Relaxed point defects in Sc4HfN4 (R-3m)

Each is one defect in a periodic cell, named by the atoms that it adds and removes. Nearby atoms may have rearranged, and its site needn't be the most stable one. Unless it was free, the lattice is the bulk crystal's, which may come from another functional.

One interstitial S atom (Hf9N36SSc36), relaxed in r2SCAN with the lattice free:
82
Lattice="4.8068 8.3254 -0.001 4.8068 -8.3254 0.001 0 7.4019 -13.2397" pbc="T T T"
N 4.812 2.775 -11.988
N 3.206 5.554 -11.989
N 6.41 5.551 -11.988
N 1.608 8.327 -11.983
N 4.805 8.327 -11.983
N 8.013 8.325 -11.986
N 3.206 11.097 -11.984
N 6.408 11.1 -11.989
N 4.81 13.876 -11.988
Sc 4.813 0.927 -10.633
Sc 3.206 3.698 -10.631
Sc 6.411 3.694 -10.63
Sc 1.607 6.476 -10.633
Sc 4.806 6.476 -10.633
Sc 8.013 6.473 -10.638
Sc 3.206 9.251 -10.623
Sc 6.407 9.253 -10.634
Sc 4.809 12.02 -10.631
N 4.825 -0.917 -9.331
N 6.415 1.847 -9.29
N 3.206 1.877 -9.325
N 1.628 4.611 -9.325
N 4.785 4.611 -9.325
N 8.013 4.608 -9.334
N 3.206 7.403 -9.291
N 6.395 7.408 -9.332
N 4.805 10.172 -9.291
Sc 4.834 -2.793 -8.189
Sc 3.206 0.029 -8.19
Sc 6.385 5.533 -8.19
Sc 6.406 -0.004 -8.129
Sc 1.611 2.776 -8.132
Sc 4.802 2.776 -8.132
Sc 8.013 2.781 -8.125
Sc 3.206 5.542 -8.134
Sc 4.814 8.322 -8.13
S 3.206 -1.851 -6.625
Sc 4.834 -0.909 -5.061
Sc 3.206 1.843 -5.126
Sc 6.417 1.848 -5.119
Sc 1.599 4.628 -5.122
Sc 4.814 4.628 -5.122
Sc 8.013 4.595 -5.061
Sc 3.206 7.407 -5.118
Sc 6.385 7.417 -5.062
Sc 4.802 10.173 -5.12
N 1.608 2.777 -3.961
N 4.805 2.777 -3.961
N 3.206 5.547 -3.961
N 4.825 -2.784 -3.919
N 3.206 0.016 -3.917
N 6.435 0.013 -3.926
N 8.013 2.747 -3.926
N 6.395 5.541 -3.92
N 4.785 8.338 -3.927
Sc 4.813 -4.629 -2.617
Sc 6.414 -1.852 -2.618
Sc 3.206 -1.849 -2.613
Sc 1.604 0.93 -2.621
Sc 4.809 0.93 -2.621
Sc 8.013 0.926 -2.62
Sc 3.206 3.699 -2.629
Sc 6.407 3.697 -2.618
Sc 4.806 6.473 -2.619
N 4.812 -6.476 -1.262
N 3.206 -3.701 -1.265
N 6.415 -3.703 -1.268
N 1.603 -0.927 -1.264
N 4.81 -0.927 -1.264
N 8.013 -0.93 -1.262
N 6.408 1.849 -1.263
N 3.206 1.852 -1.269
N 4.805 4.623 -1.269
Hf 3.206 -5.552 -0.005
Hf 4.809 -2.778 -0.007
Hf 0.003 0 -0.004
Hf 3.206 0.001 -0.009
Hf 6.41 0 -0.004
Hf 1.605 2.774 -0.006
Hf 4.807 2.774 -0.006
Hf 3.206 5.547 -0.003
Hf 6.41 5.547 -0.008
